Relaxed structures: P6/mmm MgB2(0001) on Fm-3m Na2O(111)

12 cells of MgB2(0001) on 7 of Na2O(111), with [01-10] along [2-31]; the film is strained by −3.9% and −3.9% in the plane and +0.3% along its normal. The learned potential PET-MAD placed the film on the substrate, for up to three pairs of terminations. DFT then relaxed up to 6 Å on each side of the interface, with the rest of the substrate held and the rest of the film rigid, and the same atoms of each slab alone.

The interface (96 B, 48 Mg, 84 Na and 42 O atoms), relaxed in r2SCAN+rVV10:
270
Lattice="-1.9308 10.0325 0 -7.723 -6.6883 0 0 0 46.08" pbc="T T F"
Na -5.787 -3.349 6.91
Na -7.717 -0.005 6.91
Na -3.856 -0.005 6.91
Na -9.648 3.339 6.91
Na -5.787 3.339 6.91
Na -1.925 3.339 6.91
Na -3.856 6.683 6.91
O -7.718 -2.231 7.733
O -3.856 -2.231 7.733
O -5.787 1.113 7.733
O -1.926 1.113 7.733
O -7.718 4.457 7.733
O -3.856 4.457 7.733
O -1.926 7.802 7.733
Na -7.717 -4.46 8.539
Na -5.786 -1.116 8.539
Na -1.924 -1.116 8.539
Na -7.717 2.228 8.539
Na -3.855 2.228 8.539
Na -5.786 5.572 8.539
Na -1.925 5.572 8.539
Na -7.723 -2.232 10.116
Na -3.862 -2.232 10.116
Na -5.792 1.112 10.116
Na -1.931 1.112 10.116
Na -7.723 4.456 10.116
Na -3.862 4.456 10.116
Na -1.931 7.8 10.116
O -7.72 -4.46 10.895
O -5.789 -1.116 10.895
O -1.928 -1.116 10.895
O -7.72 2.228 10.895
O -3.859 2.228 10.895
O -5.789 5.572 10.895
O -1.928 5.572 10.895
Na -5.792 -3.344 11.683
Na -7.723 0 11.683
Na -3.861 0 11.683
Na 0 0 11.683
Na -5.792 3.344 11.683
Na -1.931 3.344 11.683
Na -3.861 6.688 11.683
Na -7.723 -4.459 13.26
Na -5.792 -1.115 13.26
Na -1.931 -1.115 13.26
Na -7.723 2.229 13.26
Na -3.861 2.229 13.26
Na -5.792 5.574 13.26
Na -1.931 5.574 13.26
O -5.792 -3.344 14.048
O -7.723 0 14.048
O -3.861 0 14.048
O 0 0 14.048
O -5.792 3.344 14.048
O -1.931 3.344 14.048
O -3.861 6.688 14.048
Na -7.723 -2.229 14.836
Na -3.861 -2.229 14.836
Na -5.792 1.115 14.836
Na -1.931 1.115 14.836
Na -7.723 4.459 14.836
Na -3.861 4.459 14.836
Na -1.931 7.803 14.836
Na -5.792 -3.344 16.413
Na -7.723 0 16.413
Na -3.861 0 16.413
Na 0 0 16.413
Na -5.792 3.344 16.413
Na -1.931 3.344 16.413
Na -3.861 6.688 16.413
O -7.723 -2.229 17.201
O -3.861 -2.229 17.201
O -5.792 1.115 17.201
O -1.931 1.115 17.201
O -7.723 4.459 17.201
O -3.861 4.459 17.201
O -1.931 7.803 17.201
Na -7.723 -4.459 17.989
Na -5.792 -1.115 17.989
Na -1.931 -1.115 17.989
Na -7.723 2.229 17.989
Na -3.861 2.229 17.989
Na -5.792 5.574 17.989
Na -1.931 5.574 17.989
Na -7.724 -2.231 19.575
Na -3.862 -2.231 19.575
Na -5.793 1.115 19.576
Na -1.931 1.114 19.575
Na -7.723 4.459 19.575
Na -3.86 4.459 19.574
Na -1.933 7.803 19.573
O -7.722 -4.462 20.347
O -5.798 -1.116 20.345
O -1.932 -1.117 20.347
O -7.723 2.233 20.345
O -3.86 2.229 20.348
O -5.793 5.576 20.348
O -1.931 5.572 20.348
Na -5.795 -3.347 21.146
Na -7.732 0.008 21.142
Na -3.866 -0.003 21.142
Na -0.007 -0.004 21.144
Na -5.784 3.348 21.145
Na -1.928 3.342 21.149
Na -3.858 6.684 21.148
Na -5.815 -1.117 22.749
Na -7.715 -4.47 22.763
Na -1.948 -1.124 22.77
Na -3.853 2.219 22.78
Na -7.721 2.253 22.754
Na -5.798 5.578 22.768
Na -1.918 5.566 22.779
O -5.801 -3.346 23.47
O -7.73 0.013 23.455
O -3.876 -0.012 23.451
O -0.003 -0.003 23.46
O -1.918 3.333 23.464
O -5.787 3.354 23.456
O -3.86 6.682 23.462
Na -7.723 -2.282 24.523
Na -3.921 -2.223 24.504
Na -5.807 1.118 24.469
Na -1.897 1.096 24.499
Na -7.71 4.493 24.542
Na -3.868 4.462 24.472
Na -1.919 7.818 24.459
B -7.376 -4.57 27.012
B -6.074 -3.49 26.989
B -1.28 2.659 27.032
B -8.991 3.788 27.036
B -6.367 6.012 27.038
B -3.462 6.556 27.037
B -6.361 -1.795 27.052
B -7.979 -1.255 27.088
B -3.47 -1.264 27.101
B -5.078 -0.679 27.083
B -2.217 -0.104 27.101
B -8.309 0.41 27.06
B -5.435 0.967 27.116
B -2.556 1.543 27.104
B -7.03 1.566 27.092
B -4.167 2.116 27.066
B -7.383 3.211 27.09
B -4.47 3.79 27.093
B -6.098 4.319 27.055
B -1.553 4.359 27.062
B -3.182 4.865 27.094
B -5.091 7.106 27.085
B -2.189 7.684 27.103
B -2.549 9.325 27.06
Mg -7.674 -2.92 28.811
Mg -4.777 -2.368 28.821
Mg -6.708 -0.135 28.835
Mg -3.819 0.43 28.841
Mg -0.925 0.996 28.82
Mg -8.65 2.104 28.83
Mg -5.758 2.662 28.837
Mg -2.858 3.219 28.831
Mg -7.69 4.894 28.81
Mg -4.787 5.444 28.826
Mg -1.88 6.001 28.831
Mg -3.811 8.229 28.833
B -7.374 -4.582 30.623
B -6.056 -3.479 30.622
B -6.408 -1.796 30.63
B -7.986 -1.25 30.632
B -3.511 -1.239 30.636
B -5.091 -0.692 30.636
B -2.195 -0.134 30.637
B -8.338 0.434 30.634
B -5.443 0.991 30.641
B -7.022 1.539 30.636
B -2.547 1.548 30.637
B -4.126 2.096 30.64
B -1.229 2.653 30.628
B -7.374 3.222 30.632
B -8.953 3.768 30.627
B -4.477 3.778 30.637
B -6.057 4.325 30.631
B -1.581 4.334 30.631
B -3.16 4.882 30.635
B -6.408 6.007 30.627
B -3.511 6.564 30.633
B -5.091 7.111 30.632
B -2.194 7.669 30.635
B -2.546 9.352 30.633
Mg -7.68 -2.916 32.418
Mg -4.784 -2.358 32.418
Mg -6.715 -0.129 32.418
Mg -3.819 0.428 32.418
Mg -0.922 0.986 32.418
Mg -8.646 2.1 32.418
Mg -5.749 2.658 32.418
Mg -2.853 3.215 32.418
Mg -7.68 4.887 32.418
Mg -4.784 5.445 32.418
Mg -1.888 6.002 32.418
Mg -3.819 8.231 32.418
B -7.358 -4.588 34.169
B -6.071 -3.473 34.169
B -6.393 -1.801 34.169
B -8.002 -1.244 34.169
B -3.497 -1.244 34.169
B -5.106 -0.686 34.169
B -2.21 -0.129 34.169
B -8.324 0.428 34.169
B -5.428 0.986 34.169
B -7.037 1.543 34.169
B -2.531 1.543 34.169
B -4.14 2.1 34.169
B -1.244 2.658 34.169
B -7.358 3.215 34.169
B -8.967 3.773 34.169
B -4.462 3.773 34.169
B -6.071 4.33 34.169
B -1.566 4.33 34.169
B -3.175 4.887 34.169
B -6.393 6.002 34.169
B -3.497 6.559 34.169
B -5.106 7.117 34.169
B -2.21 7.674 34.169
B -2.531 9.346 34.169
Mg -7.68 -2.913 35.884
Mg -4.784 -2.356 35.884
Mg -6.715 -0.126 35.884
Mg -3.818 0.431 35.884
Mg -0.922 0.989 35.884
Mg -8.645 2.103 35.884
Mg -5.749 2.661 35.884
Mg -2.853 3.218 35.884
Mg -7.68 4.89 35.884
Mg -4.784 5.448 35.884
Mg -1.888 6.005 35.884
Mg -3.818 8.234 35.884
B -7.357 -4.588 37.63
B -6.069 -3.473 37.628
B -6.391 -1.802 37.63
B -8 -1.243 37.628
B -3.495 -1.244 37.63
B -5.104 -0.686 37.628
B -2.208 -0.129 37.628
B -8.322 0.428 37.63
B -5.426 0.985 37.63
B -7.035 1.543 37.628
B -2.53 1.543 37.63
B -4.139 2.101 37.628
B -1.243 2.658 37.628
B -7.357 3.215 37.63
B -8.966 3.773 37.628
B -4.461 3.772 37.63
B -6.069 4.33 37.628
B -1.565 4.329 37.63
B -3.173 4.888 37.628
B -6.391 6.001 37.63
B -3.495 6.559 37.63
B -5.104 7.117 37.628
B -2.208 7.674 37.628
B -2.53 9.346 37.63
Mg -7.678 -2.914 39.345
Mg -4.782 -2.357 39.345
Mg -6.713 -0.127 39.345
Mg -3.817 0.43 39.345
Mg -0.92 0.987 39.345
Mg -8.643 2.102 39.345
Mg -5.747 2.659 39.345
Mg -2.851 3.217 39.345
Mg -7.678 4.889 39.345
Mg -4.782 5.446 39.345
Mg -1.886 6.004 39.345
Mg -3.817 8.233 39.345

The strained slab of P6/mmm MgB2(0001) alone (96 B and 48 Mg atoms), relaxed in r2SCAN+rVV10:
144
Lattice="-1.9308 10.0325 0 -7.723 -6.6883 0 0 0 25.6" pbc="T T F"
B -7.352 -4.594 6.583
B -6.079 -3.473 6.582
B -6.387 -1.806 6.582
B -8.011 -1.244 6.583
B -3.49 -1.249 6.584
B -5.114 -0.687 6.582
B -2.218 -0.13 6.584
B -8.317 0.424 6.584
B -5.421 0.981 6.583
B -7.044 1.542 6.585
B -2.524 1.538 6.584
B -4.147 2.099 6.583
B -1.251 2.657 6.585
B -7.351 3.209 6.584
B -8.974 3.772 6.582
B -4.455 3.766 6.582
B -6.079 4.33 6.584
B -1.56 4.324 6.584
B -3.183 4.887 6.582
B -6.387 5.996 6.584
B -3.491 6.554 6.583
B -5.114 7.117 6.585
B -2.218 7.673 6.582
B -2.524 9.341 6.582
Mg -7.681 -2.919 8.339
Mg -4.785 -2.361 8.339
Mg -6.715 -0.132 8.339
Mg -3.819 0.425 8.339
Mg -0.923 0.983 8.339
Mg -8.646 2.097 8.339
Mg -5.75 2.655 8.339
Mg -2.854 3.212 8.339
Mg -7.681 4.884 8.339
Mg -4.785 5.442 8.339
Mg -1.889 5.999 8.339
Mg -3.819 8.228 8.339
B -7.372 -4.586 10.149
B -6.059 -3.481 10.148
B -6.407 -1.8 10.148
B -7.99 -1.251 10.148
B -3.511 -1.242 10.149
B -5.093 -0.694 10.148
B -2.197 -0.137 10.148
B -8.338 0.43 10.149
B -5.441 0.987 10.149
B -7.024 1.536 10.149
B -2.545 1.545 10.149
B -4.128 2.093 10.148
B -1.232 2.65 10.149
B -7.372 3.217 10.149
B -8.955 3.765 10.148
B -4.476 3.774 10.148
B -6.059 4.322 10.148
B -1.58 4.331 10.149
B -3.163 4.88 10.148
B -6.407 6.003 10.149
B -3.511 6.561 10.149
B -5.093 7.109 10.149
B -2.197 7.666 10.148
B -2.545 9.348 10.148
Mg -7.681 -2.919 11.935
Mg -4.785 -2.362 11.935
Mg -6.715 -0.132 11.935
Mg -3.819 0.425 11.935
Mg -0.923 0.983 11.935
Mg -8.646 2.097 11.935
Mg -5.75 2.655 11.935
Mg -2.854 3.212 11.935
Mg -7.681 4.884 11.935
Mg -4.785 5.441 11.935
Mg -1.889 5.999 11.935
Mg -3.819 8.228 11.935
B -7.359 -4.591 13.687
B -6.072 -3.476 13.687
B -6.394 -1.804 13.687
B -8.003 -1.247 13.687
B -3.498 -1.247 13.687
B -5.106 -0.69 13.687
B -2.21 -0.132 13.687
B -8.324 0.425 13.687
B -5.428 0.983 13.687
B -7.037 1.54 13.687
B -2.532 1.54 13.687
B -4.141 2.097 13.687
B -1.245 2.655 13.687
B -7.359 3.212 13.687
B -8.968 3.769 13.687
B -4.463 3.769 13.687
B -6.072 4.327 13.687
B -1.567 4.327 13.687
B -3.176 4.884 13.687
B -6.394 5.999 13.687
B -3.498 6.556 13.687
B -5.106 7.113 13.687
B -2.21 7.671 13.687
B -2.532 9.343 13.687
Mg -7.681 -2.916 15.401
Mg -4.784 -2.359 15.401
Mg -6.715 -0.129 15.401
Mg -3.819 0.428 15.401
Mg -0.923 0.985 15.401
Mg -8.646 2.1 15.401
Mg -5.75 2.658 15.401
Mg -2.854 3.215 15.401
Mg -7.681 4.887 15.401
Mg -4.784 5.444 15.401
Mg -1.888 6.002 15.401
Mg -3.819 8.231 15.401
B -7.357 -4.592 17.148
B -6.07 -3.476 17.145
B -6.392 -1.805 17.148
B -8.001 -1.247 17.145
B -3.496 -1.247 17.148
B -5.105 -0.689 17.145
B -2.209 -0.132 17.145
B -8.323 0.425 17.148
B -5.427 0.982 17.148
B -7.035 1.54 17.145
B -2.531 1.539 17.148
B -4.139 2.098 17.145
B -1.243 2.655 17.145
B -7.357 3.211 17.148
B -8.966 3.77 17.145
B -4.461 3.769 17.148
B -6.07 4.327 17.145
B -1.565 4.326 17.148
B -3.174 4.885 17.145
B -6.392 5.998 17.148
B -3.496 6.556 17.148
B -5.105 7.114 17.145
B -2.209 7.671 17.145
B -2.531 9.342 17.148
Mg -7.679 -2.917 18.863
Mg -4.782 -2.36 18.863
Mg -6.713 -0.13 18.863
Mg -3.817 0.427 18.863
Mg -0.921 0.984 18.863
Mg -8.644 2.099 18.863
Mg -5.748 2.656 18.863
Mg -2.852 3.214 18.863
Mg -7.679 4.886 18.863
Mg -4.782 5.443 18.863
Mg -1.886 6 18.863
Mg -3.817 8.23 18.863

The interface (96 B, 48 Mg, 84 Na and 42 O atoms), relaxed in r2SCAN+rVV10:
270
Lattice="-1.9308 10.0325 0 -7.723 -6.6883 0 0 0 46.08" pbc="T T F"
Na -5.787 -3.349 6.665
Na -7.717 -0.005 6.665
Na -3.856 -0.005 6.665
Na -9.648 3.339 6.665
Na -5.787 3.339 6.665
Na -1.925 3.339 6.665
Na -3.856 6.683 6.665
O -7.718 -2.231 7.487
O -3.856 -2.231 7.487
O -5.787 1.113 7.487
O -1.926 1.113 7.487
O -7.718 4.457 7.487
O -3.856 4.457 7.487
O -1.926 7.802 7.487
Na -7.717 -4.46 8.294
Na -5.786 -1.116 8.294
Na -1.924 -1.116 8.294
Na -7.717 2.228 8.294
Na -3.855 2.228 8.294
Na -5.786 5.572 8.294
Na -1.925 5.572 8.294
Na -7.723 -2.232 9.87
Na -3.862 -2.232 9.87
Na -5.792 1.112 9.87
Na -1.931 1.112 9.87
Na -7.723 4.456 9.87
Na -3.862 4.456 9.87
Na -1.931 7.8 9.87
O -7.72 -4.46 10.65
O -5.789 -1.116 10.65
O -1.928 -1.116 10.65
O -7.72 2.228 10.65
O -3.859 2.228 10.65
O -5.789 5.572 10.65
O -1.928 5.572 10.65
Na -5.792 -3.344 11.438
Na -7.723 0 11.438
Na -3.861 0 11.438
Na 0 0 11.438
Na -5.792 3.344 11.438
Na -1.931 3.344 11.438
Na -3.861 6.688 11.438
Na -7.723 -4.459 13.014
Na -5.792 -1.115 13.014
Na -1.931 -1.115 13.014
Na -7.723 2.229 13.014
Na -3.861 2.229 13.014
Na -5.792 5.574 13.014
Na -1.931 5.574 13.014
O -5.792 -3.344 13.802
O -7.723 0 13.802
O -3.861 0 13.802
O 0 0 13.802
O -5.792 3.344 13.802
O -1.931 3.344 13.802
O -3.861 6.688 13.802
Na -7.723 -2.229 14.591
Na -3.861 -2.229 14.591
Na -5.792 1.115 14.591
Na -1.931 1.115 14.591
Na -7.723 4.459 14.591
Na -3.861 4.459 14.591
Na -1.931 7.803 14.591
Na -5.792 -3.344 16.167
Na -7.723 0 16.167
Na -3.861 0 16.167
Na 0 0 16.167
Na -5.792 3.344 16.167
Na -1.931 3.344 16.167
Na -3.861 6.688 16.167
O -7.723 -2.229 16.955
O -3.861 -2.229 16.955
O -5.792 1.115 16.955
O -1.931 1.115 16.955
O -7.723 4.459 16.955
O -3.861 4.459 16.955
O -1.931 7.803 16.955
Na -7.723 -4.459 17.744
Na -5.792 -1.115 17.744
Na -1.931 -1.115 17.744
Na -7.723 2.229 17.744
Na -3.861 2.229 17.744
Na -5.792 5.574 17.744
Na -1.931 5.574 17.744
Na -7.723 -2.23 19.319
Na -3.862 -2.23 19.32
Na -5.793 1.114 19.319
Na -1.931 1.114 19.318
Na -7.723 4.459 19.319
Na -3.862 4.458 19.318
Na -1.931 7.804 19.318
O -7.724 -4.459 20.102
O -5.794 -1.115 20.101
O -1.932 -1.116 20.102
O -7.724 2.23 20.102
O -3.862 2.229 20.102
O -5.792 5.574 20.101
O -1.932 5.574 20.101
Na -5.794 -3.345 20.886
Na -7.725 0.002 20.885
Na -3.863 0.001 20.885
Na -0.001 0.001 20.887
Na -5.792 3.342 20.885
Na -1.933 3.345 20.885
Na -3.862 6.687 20.884
Na -7.725 -4.459 22.483
Na -5.795 -1.116 22.482
Na -1.937 -1.117 22.48
Na -7.724 2.233 22.485
Na -3.861 2.229 22.486
Na -5.792 5.571 22.478
Na -1.93 5.577 22.48
O -5.793 -3.347 23.23
O -7.728 0.002 23.228
O -3.863 -0.003 23.229
O -0.004 0.001 23.231
O -5.79 3.346 23.229
O -1.93 3.346 23.231
O -3.863 6.688 23.235
Na -7.731 -2.231 24.099
Na -3.866 -2.241 24.098
Na -5.794 1.113 24.094
Na -1.926 1.109 24.1
Na -7.721 4.467 24.101
Na -3.854 4.463 24.098
Na -1.94 7.81 24.097
Mg -7.749 -4.464 27.293
Mg -4.86 -3.903 27.284
Mg -6.775 -1.672 27.325
Mg -3.89 -1.104 27.31
Mg -0.988 -0.56 27.283
Mg -8.701 0.543 27.311
Mg -2.933 1.672 27.32
Mg -7.751 3.329 27.322
Mg -4.87 3.889 27.308
Mg -1.957 4.448 27.283
Mg -3.889 6.683 27.251
Mg -5.821 1.11 27.365
B -7.439 -6.133 29.066
B -6.133 -5.023 29.066
B -6.471 -3.348 29.067
B -8.064 -2.796 29.065
B -3.574 -2.789 29.058
B -5.166 -2.239 29.07
B -2.269 -1.682 29.057
B -8.404 -1.118 29.07
B -5.505 -0.562 29.082
B -7.1 -0.01 29.083
B -2.609 -0.003 29.067
B -4.199 0.549 29.081
B -1.305 1.107 29.063
B -7.439 1.669 29.082
B -9.031 2.221 29.068
B -4.54 2.23 29.08
B -6.134 2.782 29.082
B -1.645 2.787 29.064
B -3.236 3.338 29.067
B -6.472 4.458 29.069
B -3.577 5.017 29.057
B -5.166 5.568 29.058
B -2.273 6.122 29.057
B -2.612 7.8 29.058
Mg -7.75 -4.464 30.847
Mg -4.853 -3.906 30.846
Mg -3.886 -1.121 30.849
Mg -0.993 -0.563 30.846
Mg -8.718 0.551 30.849
Mg -4.854 3.9 30.849
Mg -1.959 4.454 30.846
Mg -3.889 6.683 30.843
Mg -6.785 -1.679 30.851
Mg -5.82 1.11 30.855
Mg -2.922 1.668 30.85
Mg -7.752 3.34 30.85
B -7.428 -6.136 32.602
B -6.141 -5.021 32.602
B -6.463 -3.349 32.602
B -8.072 -2.792 32.602
B -3.567 -2.792 32.602
B -5.176 -2.234 32.602
B -2.28 -1.677 32.602
B -8.394 -1.12 32.602
B -5.498 -0.562 32.602
B -7.107 -0.005 32.602
B -2.602 -0.005 32.602
B -4.21 0.552 32.602
B -1.314 1.11 32.602
B -7.428 1.667 32.602
B -9.037 2.225 32.602
B -4.532 2.225 32.602
B -6.141 2.782 32.602
B -1.636 2.782 32.602
B -3.245 3.339 32.602
B -6.463 4.454 32.602
B -3.567 5.011 32.602
B -5.176 5.569 32.602
B -2.28 6.126 32.602
B -2.601 7.798 32.602
Mg -7.75 -4.464 34.354
Mg -4.854 -3.906 34.354
Mg -6.785 -1.677 34.354
Mg -3.889 -1.12 34.354
Mg -0.993 -0.562 34.354
Mg -8.716 0.552 34.354
Mg -5.819 1.11 34.354
Mg -2.923 1.667 34.354
Mg -7.75 3.339 34.354
Mg -4.854 3.897 34.354
Mg -1.958 4.454 34.354
Mg -3.889 6.683 34.354
B -7.427 -6.139 36.077
B -6.139 -5.023 36.077
B -6.461 -3.352 36.077
B -8.07 -2.794 36.077
B -3.565 -2.795 36.077
B -5.174 -2.237 36.077
B -2.278 -1.679 36.077
B -8.392 -1.123 36.077
B -5.496 -0.565 36.077
B -7.105 -0.007 36.077
B -2.6 -0.008 36.077
B -4.209 0.55 36.077
B -1.313 1.108 36.077
B -7.427 1.664 36.077
B -9.036 2.222 36.077
B -4.531 2.222 36.077
B -6.139 2.78 36.077
B -1.635 2.779 36.077
B -3.243 3.337 36.077
B -6.461 4.451 36.077
B -3.565 5.008 36.077
B -5.174 5.566 36.077
B -2.278 6.124 36.077
B -2.6 7.795 36.077
Mg -7.75 -4.459 37.843
Mg -4.854 -3.902 37.843
Mg -6.785 -1.673 37.843
Mg -3.889 -1.115 37.843
Mg -0.992 -0.558 37.843
Mg -8.716 0.557 37.843
Mg -5.819 1.114 37.843
Mg -2.923 1.672 37.843
Mg -7.75 3.344 37.843
Mg -4.854 3.901 37.843
Mg -1.958 4.458 37.843
Mg -3.889 6.688 37.843
B -7.424 -6.129 39.546
B -6.136 -5.014 39.548
B -6.459 -3.342 39.546
B -8.067 -2.785 39.548
B -3.562 -2.785 39.546
B -5.171 -2.228 39.548
B -2.275 -1.67 39.548
B -8.389 -1.113 39.546
B -5.493 -0.555 39.546
B -7.102 0.002 39.548
B -2.597 0.002 39.546
B -4.206 0.559 39.548
B -1.309 1.117 39.548
B -7.424 1.674 39.546
B -9.032 2.231 39.548
B -4.528 2.231 39.546
B -6.136 2.789 39.548
B -1.632 2.789 39.546
B -3.24 3.346 39.548
B -6.459 4.461 39.546
B -3.562 5.018 39.546
B -5.171 5.575 39.548
B -2.275 6.133 39.548
B -2.597 7.805 39.546

The strained slab of P6/mmm MgB2(0001) alone (96 B and 48 Mg atoms), relaxed in r2SCAN+rVV10:
144
Lattice="-1.9308 10.0325 0 -7.723 -6.6883 0 0 0 25.6" pbc="T T F"
Mg -7.752 -4.464 6.611
Mg -4.856 -3.907 6.611
Mg -6.787 -1.678 6.611
Mg -3.891 -1.12 6.611
Mg -0.995 -0.563 6.611
Mg -8.718 0.552 6.611
Mg -5.822 1.109 6.611
Mg -2.926 1.667 6.611
Mg -7.753 3.339 6.611
Mg -4.856 3.896 6.611
Mg -1.96 4.453 6.611
Mg -3.891 6.683 6.611
B -7.439 -6.133 8.381
B -6.135 -5.025 8.381
B -6.474 -3.347 8.381
B -8.066 -2.795 8.381
B -3.577 -2.789 8.381
B -5.17 -2.238 8.381
B -2.273 -1.681 8.381
B -8.404 -1.117 8.381
B -5.507 -0.56 8.381
B -7.1 -0.009 8.381
B -2.612 -0.003 8.381
B -4.205 0.55 8.381
B -1.309 1.106 8.381
B -7.439 1.669 8.381
B -9.032 2.221 8.381
B -4.543 2.227 8.381
B -6.136 2.778 8.381
B -1.646 2.784 8.381
B -3.239 3.335 8.381
B -6.473 4.456 8.381
B -3.577 5.013 8.381
B -5.17 5.565 8.381
B -2.274 6.123 8.381
B -2.611 7.8 8.381
Mg -7.752 -4.464 10.162
Mg -4.856 -3.907 10.162
Mg -6.787 -1.678 10.162
Mg -3.891 -1.12 10.162
Mg -0.995 -0.563 10.162
Mg -8.718 0.552 10.162
Mg -5.822 1.109 10.162
Mg -2.926 1.667 10.162
Mg -7.753 3.339 10.162
Mg -4.856 3.896 10.162
Mg -1.96 4.453 10.162
Mg -3.891 6.683 10.162
B -7.431 -6.137 11.915
B -6.144 -5.022 11.915
B -6.465 -3.35 11.915
B -8.074 -2.792 11.915
B -3.569 -2.792 11.915
B -5.178 -2.235 11.915
B -2.282 -1.678 11.915
B -8.396 -1.12 11.915
B -5.5 -0.563 11.915
B -7.109 -0.006 11.915
B -2.604 -0.006 11.915
B -4.213 0.552 11.915
B -1.317 1.109 11.915
B -7.431 1.666 11.915
B -9.04 2.224 11.915
B -4.535 2.224 11.915
B -6.144 2.781 11.915
B -1.638 2.781 11.915
B -3.248 3.339 11.915
B -6.465 4.453 11.915
B -3.569 5.011 11.915
B -5.178 5.568 11.915
B -2.282 6.125 11.915
B -2.604 7.797 11.915
Mg -7.753 -4.465 13.667
Mg -4.856 -3.907 13.667
Mg -6.787 -1.678 13.667
Mg -3.891 -1.12 13.667
Mg -0.995 -0.563 13.667
Mg -8.718 0.552 13.667
Mg -5.822 1.109 13.667
Mg -2.926 1.666 13.667
Mg -7.753 3.339 13.667
Mg -4.856 3.896 13.667
Mg -1.96 4.453 13.667
Mg -3.891 6.683 13.667
B -7.429 -6.14 15.39
B -6.142 -5.024 15.39
B -6.464 -3.353 15.39
B -8.073 -2.795 15.39
B -3.568 -2.796 15.39
B -5.177 -2.237 15.39
B -2.28 -1.68 15.39
B -8.395 -1.123 15.39
B -5.498 -0.566 15.39
B -7.107 -0.008 15.39
B -2.602 -0.009 15.39
B -4.211 0.549 15.39
B -1.315 1.107 15.39
B -7.429 1.663 15.39
B -9.038 2.221 15.39
B -4.533 2.221 15.39
B -6.142 2.779 15.39
B -1.637 2.778 15.39
B -3.246 3.336 15.39
B -6.464 4.45 15.39
B -3.568 5.008 15.39
B -5.177 5.566 15.39
B -2.28 6.123 15.39
B -2.602 7.794 15.39
Mg -7.753 -4.46 17.156
Mg -4.856 -3.903 17.156
Mg -6.787 -1.673 17.156
Mg -3.891 -1.116 17.156
Mg -0.995 -0.559 17.156
Mg -8.718 0.556 17.156
Mg -5.822 1.113 17.156
Mg -2.926 1.671 17.156
Mg -7.753 3.343 17.156
Mg -4.856 3.9 17.156
Mg -1.96 4.458 17.156
Mg -3.891 6.687 17.156
B -7.426 -6.13 18.859
B -6.139 -5.015 18.861
B -6.461 -3.343 18.859
B -8.069 -2.786 18.861
B -3.565 -2.785 18.859
B -5.173 -2.228 18.861
B -2.277 -1.671 18.861
B -8.392 -1.113 18.859
B -5.496 -0.556 18.859
B -7.104 0.001 18.861
B -2.599 0.001 18.859
B -4.208 0.558 18.861
B -1.312 1.116 18.861
B -7.426 1.673 18.859
B -9.035 2.231 18.861
B -4.53 2.231 18.859
B -6.139 2.788 18.861
B -1.634 2.788 18.859
B -3.243 3.345 18.861
B -6.461 4.46 18.859
B -3.565 5.017 18.859
B -5.173 5.575 18.861
B -2.277 6.132 18.861
B -2.599 7.804 18.859
